Relaxed crystal structures

LuSnSbO6 (P312), relaxed in r2SCAN:
{"group": "P312", "cell": {"a": 5.273, "c": 4.751}, "sites": [["Lu", "1a", 0, 0, 0], ["Sn", "1d", "1/3", "2/3", 0.5], ["Sb", "1f", "2/3", "1/3", 0.5], ["O", "6l", 0.3575, 0.0105, 0.2706]]}

LuPaO4 (P4/mmm), relaxed in r2SCAN:
{"group": "P4/mmm", "cell": {"a": 3.768, "c": 5.298}, "sites": [["Lu", "1a", 0, 0, 0], ["Pa", "1d", 0.5, 0.5, 0.5], ["O", "4i", 0, 0.5, 0.2556]]}

LuTiSbO6 (P312), relaxed in r2SCAN:
{"group": "P312", "cell": {"a": 5.151, "c": 4.754}, "sites": [["Lu", "1a", 0, 0, 0], ["Ti", "1d", "1/3", "2/3", 0.5], ["Sb", "1f", "2/3", "1/3", 0.5], ["O", "6l", 0.002, 0.3584, 0.2746]]}

SmTaO4 (P2/c), relaxed in r2SCAN:
{"group": "P2/c", "cell": {"a": 5.195, "b": 5.54, "c": 5.388, "beta": 96.7}, "sites": [["Sm", "2e", 0, 0.2355, 0.25], ["Ta", "2f", 0.5, 0.6905, 0.25], ["O", "4g", 0.255, 0.089, 0.6063], ["O", "4g", 0.2721, 0.4383, -0.01]]}

LuSbO4 (P21/c), relaxed in r2SCAN:
{"group": "P2_1/c", "cell": {"a": 7.542, "b": 5.269, "c": 7.416, "beta": 98.53}, "sites": [["Lu", "4e", 0.1458, 0.2257, 0.3842], ["Sb", "4e", 0.3365, 0.7327, 0.1911], ["O", "4e", 0.1103, 0.5287, 0.1769], ["O", "4e", 0.1819, 0.0193, 0.1154], ["O", "4e", 0.3285, 0.6124, 0.9373], ["O", "4e", 0.4309, 0.0941, 0.8091]]}

Lu2TeO6 (P42/mnm), relaxed in r2SCAN:
{"group": "P4_2/mnm", "cell": {"a": 4.885, "c": 9.832}, "sites": [["Lu", "4e", 0, 0, 0.3348], ["Te", "2a", 0, 0, 0], ["O", "4f", 0.2801, 0.2801, 0], ["O", "8j", 0.3155, 0.3155, 0.3524]]}

Lu2UO6 (Immm), relaxed in r2SCAN:
{"group": "Immm", "cell": {"a": 3.779, "b": 5.248, "c": 10.919}, "sites": [["Lu", "4i", 0, 0, 0.3325], ["U", "2a", 0, 0, 0], ["O", "4h", 0, 0.263, 0.5], ["O", "8l", 0, 0.2438, 0.1586]]}

Lu2WO6 (P42/mnm), relaxed in r2SCAN:
{"group": "P4_2/mnm", "cell": {"a": 4.896, "c": 9.712}, "sites": [["Lu", "4e", 0, 0, 0.333], ["W", "2a", 0, 0, 0], ["O", "4f", 0.2787, 0.2787, 0], ["O", "8j", 0.314, 0.314, 0.3528]]}
